Relaxed surfaces of V2SiO5 (P-1)

Miller indices refer to the conventional cell with roughly a = 5.8 Å, b = 7.4 Å, c = 8.2 Å, alpha = 74.1°, beta = 90.8°, gamma = 79.1°. A slab's termination, or an adsorbate's site, needn't be the most stable one. Unless it was free, the lattice is the bulk crystal's, which may come from another functional.

A (001) slab (40 O, 8 Si and 16 V atoms), relaxed in r2SCAN:
64
Lattice="5.7959 0 0 1.4782 7.3234 0 0 0 29.4076" pbc="T T F"
O 3.603 3.025 7.29
O 0.852 3.075 7.366
V 5.153 2.071 7.794
O 0.47 0.319 7.902
Si 2.256 3.458 8.086
O 3.662 0.479 8.348
O 2.266 5.098 8.368
V 3.538 6.656 8.481
V 6.578 6.429 8.747
O 4.976 5.265 9.054
O 2.262 2.71 9.561
O 4.989 2.666 9.705
V 3.599 1.308 10.148
O 2.006 0.005 10.349
Si 4.986 4.197 10.303
O 6.618 7.278 10.454
O 6.325 4.478 11.196
Si 0.715 0.186 11.322
O 3.67 4.394 11.266
V 2.072 3.104 11.441
O 0.718 1.708 11.928
O 3.446 1.691 12.058
O 2.191 6.44 12.547
O 4.975 6.562 13.01
V 3.56 5.106 13.11
V 6.434 5.239 13.081
O 1.968 3.792 13.261
Si 3.5 0.821 13.435
O 5.093 3.85 13.658
V 0.598 2.343 13.805
O 4.84 1.122 14.314
O 2.177 1.185 14.338
O 3.468 5.422 15.07
O 6.6 5.485 15.093
V 5.046 4.264 15.602
O 6.348 2.756 15.749
Si 2.145 5.786 15.972
O 3.677 2.814 16.146
V 5.006 1.368 16.327
V 2.085 1.5 16.297
O 0.67 0.045 16.398
O 3.454 0.167 16.86
O 2.198 4.915 17.349
O 4.927 4.898 17.479
V 3.572 3.503 17.966
O 1.975 2.212 18.142
Si 4.93 6.42 18.086
O 5.116 2.129 18.212
O 6.3 6.653 18.954
Si 0.659 2.41 19.104
O 3.639 6.602 19.058
V 2.046 5.299 19.259
O 6.452 3.941 19.702
O 3.382 3.897 19.846
O 0.669 1.342 20.353
V 4.862 0.178 20.661
V 3.584 7.275 20.926
O 3.378 1.509 21.04
O 1.983 6.128 21.06
Si 3.388 3.149 21.322
O 5.174 6.288 21.505
V 6.288 4.536 21.613
O 4.793 3.532 22.041
O 2.042 3.582 22.117

A (010) slab (40 O, 8 Si and 16 V atoms), relaxed in r2SCAN:
64
Lattice="5.7959 0 0 0.0507 8.102 0 0 0 27.2928" pbc="T T F"
O 5.072 0.991 7.402
O 2.169 1.075 7.396
O 5.117 4.77 7.511
O 2.198 5.409 7.519
V 5.053 2.849 7.66
V 2.136 7.324 7.671
O 0.907 3.06 8.627
O 3.469 3.059 8.629
O 3.804 7.109 8.602
Si 5.024 0.012 8.673
Si 2.185 2.06 8.662
V 3.69 5.094 8.735
O 0.574 7.118 8.677
V 0.789 5.075 8.774
O 5.03 0.869 10.064
O 2.22 1.212 10.059
O 5.121 4.798 10.16
O 2.272 5.348 10.177
V 0.767 1.042 11.379
V 3.662 1.024 11.503
O 0.627 3.03 11.647
Si 5.087 3.969 11.566
Si 2.271 6.224 11.554
O 0.938 7.153 11.606
O 3.753 3.006 11.674
O 3.604 7.173 11.674
O 5.24 0.814 12.829
O 2.13 1.218 12.846
O 5.035 5.046 12.79
O 2.296 5.189 12.838
V 2.183 3.204 12.946
V 5.199 6.983 12.985
V 0.824 0.916 14.347
V 3.655 5.239 14.307
O 0.877 2.903 14.447
O 3.563 3.306 14.464
O 0.762 7.034 14.455
O 3.819 7.177 14.503
O 2.381 1.09 15.646
O 5.05 1.114 15.618
O 5.25 5.049 15.619
Si 3.716 0.151 15.726
O 2.12 5.069 15.687
Si 0.788 5.999 15.739
V 5.141 3.097 15.789
V 2.24 3.078 15.914
O 0.786 6.874 17.116
O 3.733 7.425 17.133
O 0.787 2.909 17.234
O 3.774 3.251 17.228
V 2.27 7.147 18.518
Si 0.823 2.06 18.631
Si 3.78 4.109 18.62
O 2.484 5.104 18.615
V 5.164 7.128 18.558
O 2.101 1.06 18.666
O 5.334 1.061 18.664
O 5.05 5.114 18.691
V 3.75 1.271 19.633
V 0.923 4.898 19.621
O 0.86 6.813 19.774
O 3.737 7.452 19.782
O 0.838 3.046 19.897
O 3.731 3.13 19.89

A (101) slab (60 O, 12 Si and 24 V atoms), relaxed in r2SCAN:
96
Lattice="7.4711 0 0 1.0022 9.9409 0 0 0 29.154" pbc="T T F"
O 1.671 2.023 7.438
O 6.334 2.417 8.005
V 3.011 0.899 8.257
O 5.365 4.882 8.45
O 5.497 9.717 8.433
V 2.175 3.535 8.55
V 0.22 1.328 8.6
O 3.862 2.667 8.628
Si 5.353 3.32 8.894
O 1.724 0.056 9.136
O 2.329 5.304 9.096
V 5.849 6.263 9.567
O 1.001 2.702 9.839
O 1.421 7.713 9.814
O 6.667 0.176 9.899
Si 6.124 9.589 9.918
O 7.46 5.562 10.218
Si 1.541 6.174 10.197
O 5.932 8.026 10.439
O 5.679 3.198 10.504
V 1.851 9.263 10.751
O 4.277 0.576 10.992
O 4.823 5.748 11.161
Si 1.472 2.544 11.395
O 2.976 3.216 11.458
V 6.431 4.629 11.655
O 2.095 6.008 11.74
O 3.5 8.385 11.72
O 1.547 0.976 11.783
V 4.618 2.213 12.002
O 0.44 3.416 12.306
V 5.178 7.377 12.263
V 3.568 4.847 12.471
O 8.322 8.814 12.458
V 3.138 0.023 12.642
O 6.194 1.282 12.934
O 6.692 6.163 12.944
O 5.239 3.782 12.982
V 2.321 7.554 13.068
O 5.793 8.989 13.214
Si 7.296 9.653 13.401
O 3.954 6.469 13.556
O 3.493 1.674 13.651
V 6.854 2.865 13.897
O 2.736 4.168 14.167
O 3.123 9.03 14.198
Si 7.246 6.07 14.475
O 1.328 6.581 14.477
O 1.089 2.095 14.678
Si 2.643 2.606 14.679
O 7.153 4.508 14.987
O 7.768 9.587 14.956
V 3.034 5.811 15.258
O 6.396 7.003 15.504
O 5.934 2.207 15.599
Si 3.595 8.964 15.753
O 5.098 9.629 15.94
V 7.568 1.122 16.087
O 3.197 2.514 16.211
O 4.65 4.894 16.172
O 3.694 7.394 16.22
V 6.751 8.653 16.513
V 6.321 3.83 16.684
O 2.569 9.804 16.697
O 1.978 5.261 16.849
V 4.711 1.3 16.891
V 5.27 6.463 17.152
O 6.389 0.291 17.434
O 0.322 2.668 17.414
O 0.871 7.7 17.371
V 3.458 4.047 17.5
O 6.913 5.46 17.696
Si 0.945 6.133 17.76
O 5.066 2.928 17.993
O 5.612 8.101 18.163
V 1.569 9.354 18.404
O 3.956 0.65 18.716
O 4.21 5.479 18.651
O 2.429 3.115 18.937
Si 0.877 2.502 18.958
Si 4.767 9.028 19.237
O 0.996 0.963 19.34
O 1.416 5.975 19.315
O 3.222 8.5 19.256
V 4.04 2.413 19.588
O 8.165 8.62 20.018
O 7.561 3.373 20.059
Si 4.537 5.356 20.26
O 6.027 6.01 20.526
V 7.714 5.142 20.606
V 2.198 7.349 20.555
O 4.524 3.794 20.705
O 5.394 8.899 20.721
V 6.878 7.777 20.897
O 3.555 6.259 21.15
O 0.747 6.654 21.717
